Relaxed surfaces of OsGa2TcGeAl (C2)

Miller indices refer to the conventional cell with roughly a = 4.7 Å, b = 8.2 Å, c = 5.0 Å, beta = 118.2°. A slab's termination, or an adsorbate's site, needn't be the most stable one. Unless it was free, the lattice is the bulk crystal's, which may come from another functional.

A (001) slab (4 Al, 8 Ga, 4 Ge, 4 Os and 4 Tc atoms), relaxed in r2SCAN with the first 12 atoms held:
24
Lattice="4.7071 0 0 2.3536 4.1022 0 0 0 29.8096" pbc="T T F"
Os 2.307 0.017 11.611
Ga 4.661 1.372 11.611
Ga 2.307 2.71 11.611
Al 1.107 0.68 13.807
Tc 3.46 2.063 13.807
Ge 5.814 3.421 13.807
Os 4.614 0.017 16.003
Ga 2.26 1.372 16.003
Ga 4.614 2.71 16.003
Al 3.414 0.68 18.198
Tc 5.767 2.063 18.198
Ge 3.414 3.421 18.198
Ga 2.345 1.365 7.116
Ga 4.727 2.721 7.076
Os 4.692 0.017 7.353
Al 3.494 0.682 9.417
Tc 5.857 2.058 9.43
Ge 3.533 3.382 9.392
Os 2.224 0.015 20.373
Ga 4.569 1.374 20.398
Ga 2.179 2.735 20.443
Tc 3.393 2.033 22.531
Al 1.036 0.667 22.606
Ge 5.637 3.464 22.713

A (10-1) slab (5 Al, 10 Ga, 5 Ge, 5 Os and 5 Tc atoms), relaxed in r2SCAN:
30
Lattice="5.0044 0 0 0 8.2044 0 0 0 22.7008" pbc="T T F"
Ga 3.784 6.608 6.97
Ge 1.478 0.442 7.106
Al 1.317 3.475 7.137
Ga 3.76 1.635 7.176
Tc 1.291 6.127 7.337
Os 3.838 4.13 7.426
Al 0.179 7.536 9.174
Os 2.717 0.004 9.316
Tc 0.236 2.005 9.256
Ga 2.698 2.745 9.288
Ge 0.249 4.823 9.338
Ga 2.745 5.544 9.315
Ge 4.12 0.669 11.35
Ga 1.618 1.404 11.35
Al 4.12 3.379 11.35
Os 1.618 4.087 11.35
Tc 4.12 6.157 11.35
Ga 1.618 6.911 11.35
Os 0.52 0.004 13.385
Tc 3 2.005 13.445
Ga 0.538 2.745 13.413
Ge 2.987 4.823 13.363
Ga 0.491 5.544 13.386
Al 3.057 7.536 13.527
Os 4.402 4.13 15.275
Tc 1.945 6.127 15.364
Ga 4.48 1.635 15.525
Ge 1.758 0.442 15.595
Al 1.919 3.475 15.564
Ga 4.456 6.608 15.731

A (11-1) slab (4 Al, 8 Ga, 4 Ge, 4 Os and 4 Tc atoms), relaxed in r2SCAN with the first 10 atoms held:
24
Lattice="4.7294 0 0 1.1944 4.8598 0 0 0 28.8775" pbc="T T F"
Ga 1.213 3.693 11.833
Tc 1.216 1.116 12.143
Os 3.596 3.107 13.068
Al 3.574 0.536 13.366
Ga 1.203 2.533 14.279
Ge 2.416 4.811 14.599
Ga 3.6 1.944 15.522
Tc 4.797 4.226 15.833
Os 1.254 1.358 16.757
Al 2.426 3.647 17.055
Ge 1.166 3.279 7.418
Ga 2.622 0.557 8
Tc 3.533 2.907 8.443
Os 1.202 4.815 9.462
Al 1.221 2.196 9.699
Ga 3.557 4.311 10.558
Ge 3.575 1.716 10.896
Ga 3.588 0.777 17.976
Ge 4.798 3.041 18.302
Ga 1.266 0.281 19.168
Tc 2.452 2.526 19.472
Os 4.872 4.417 20.423
Al 4.641 1.903 20.818
Ga 2.524 4.268 21.494

A (110) slab (8 Al, 16 Ga, 8 Ge, 8 Os and 8 Tc atoms), relaxed in r2SCAN with the first 20 atoms held:
48
Lattice="4.9604 0 0 2.1892 9.202 0 0 0 29.3013" pbc="T T F"
Ge 4.669 2.495 11.863
Ge 5.764 7.096 11.863
Os 2.189 1.872 12.18
Os 3.284 6.473 12.18
Tc 4.669 0.047 13.106
Tc 5.764 4.648 13.106
Ga 3.284 4.072 13.399
Ga 4.378 8.673 13.399
Al 0.804 2.224 14.337
Al 1.898 6.825 14.337
Ga 3.284 1.607 14.651
Ga 4.378 6.208 14.651
Ge 1.898 4.382 15.578
Ge 2.993 8.983 15.578
Os 4.378 3.759 15.895
Os 5.473 8.36 15.895
Tc 1.898 1.934 16.821
Tc 2.993 6.535 16.821
Ga 4.378 1.358 17.114
Ga 5.473 5.959 17.114
Ga 5.394 2.423 7.419
Ge 2.523 0.346 8.139
Ge 3.587 4.967 8.161
Os 4.991 0.166 8.546
Os 6.015 4.562 8.563
Ga 2.107 6.876 8.89
Tc 4.629 7.363 9.375
Tc 3.593 2.779 9.475
Ga 1.183 2.16 9.802
Al 3.524 0.335 10.641
Al 4.646 4.948 10.647
Ga 2.186 4.468 10.905
Ga 3.216 8.795 10.934
Al 3.04 4.133 18.058
Al 4.125 8.687 18.061
Ga 5.518 3.5 18.384
Ga 6.628 8.063 18.421
Ge 2.932 1.717 19.259
Ge 4.054 6.341 19.417
Os 0.495 1.055 19.511
Os 1.604 5.604 19.531
Tc 4.072 3.791 20.531
Tc 5.211 8.449 20.495
Ga 1.546 3.297 20.976
Ga 2.722 8.238 21.15
Al 3.889 1.444 21.596
Al 5.477 6.223 21.758
Ga 2.905 5.442 22.1

A (130) slab (5 Al, 10 Ga, 5 Ge, 5 Os and 5 Tc atoms), relaxed in r2SCAN with the first 12 atoms held:
30
Lattice="4.9604 0 0 -1.6767 7.4765 0 0 0 24.1745" pbc="T T F"
Ga 1.095 0.989 10.085
Os 2.189 3.474 10.095
Ga 3.284 5.99 10.06
Tc -0.291 2.352 11.806
Al 0.804 4.852 11.793
Ge 1.898 7.341 11.798
Ga 2.189 1.997 12.347
Ga 3.284 4.473 12.371
Os -0.582 6.958 12.382
Al 4.669 0.86 14.079
Ge 0.804 3.349 14.084
Tc 1.898 5.836 14.092
Ge 2.57 0.359 7.236
Al -0.414 5.313 7.303
Tc 3.581 2.849 7.424
Ga 1.07 2.44 7.483
Ga 2.141 4.942 7.766
Os 0.039 0.008 7.872
Al 3.558 1.373 9.524
Ge -0.254 3.787 9.488
Tc 0.805 6.327 9.498
Ga 2.22 0.492 14.627
Ga -0.621 5.51 14.639
Os 3.279 2.991 14.654
Tc 0.766 1.803 16.286
Al 1.966 4.373 16.371
Ge 2.981 6.948 16.539
Os 0.489 6.439 16.702
Ga 3.177 1.576 16.992
Ga -0.409 3.977 16.955

A (13-1) slab (5 Al, 10 Ga, 5 Ge, 5 Os and 5 Tc atoms), relaxed in r2SCAN with the first 12 atoms held:
30
Lattice="5.0044 0 0 1.6181 7.4306 0 0 0 24.1619" pbc="T T F"
Tc 2.502 1.126 10.101
Al 1.373 3.611 10.088
Ge 5.249 6.085 10.093
Ga 3.876 2.491 11.781
Ga 2.747 4.951 11.805
Os 1.618 7.421 11.816
Ge 1.373 2.098 12.373
Tc 5.249 4.57 12.381
Al 4.12 7.055 12.368
Ga 3.876 0.965 14.085
Os 2.747 3.434 14.096
Ga 1.618 5.934 14.061
Ga 5.034 2.957 7.204
Ga 3.771 5.498 7.165
Os 1.149 0.545 7.492
Al 3.671 0.115 7.663
Ge 2.47 2.679 7.81
Tc 1.318 5.117 7.896
Ga 4.978 1.49 9.538
Ga 2.769 6.445 9.54
Os 3.864 3.955 9.552
Tc 1.379 0.603 14.645
Ge 4.099 5.518 14.636
Al 5.294 3.11 14.698
Os 5.545 6.853 16.268
Ga 2.577 2.056 16.359
Ga 1.613 4.548 16.684
Tc 4.14 4.028 16.754
Ge 5.006 1.578 16.921
Al 3.094 6.613 16.899

A (100) slab (5 Al, 10 Ga, 5 Ge, 5 Os and 5 Tc atoms), relaxed in r2SCAN:
30
Lattice="4.9604 0 0 0 8.2044 0 0 0 22.7742" pbc="T T F"
Ga 0.098 5.629 6.945
Ge 2.556 0.464 7.085
Ga 4.927 2.576 7.128
Al 2.412 3.626 7.207
Tc 2.559 6.173 7.368
Os 0.038 8.177 7.376
Ga 1.137 1.381 9.24
Ge 3.654 4.818 9.236
Tc 3.579 2.081 9.281
Ga 1.096 6.794 9.341
Os 1.11 4.056 9.354
Al 3.576 7.532 9.356
Os 2.189 0.005 11.387
Ge 4.669 0.738 11.387
Ga 2.189 2.705 11.387
Al 4.669 3.429 11.387
Ga 2.189 5.428 11.387
Tc 4.669 6.147 11.387
Os 3.268 4.056 13.42
Ga 3.282 6.794 13.433
Al 0.802 7.532 13.418
Ga 3.241 1.381 13.534
Tc 0.8 2.081 13.493
Ge 0.724 4.818 13.538
Tc 1.819 6.173 15.406
Os 4.341 8.177 15.398
Ga 4.412 2.576 15.646
Al 1.967 3.626 15.567
Ge 1.823 0.464 15.689
Ga 4.28 5.629 15.829
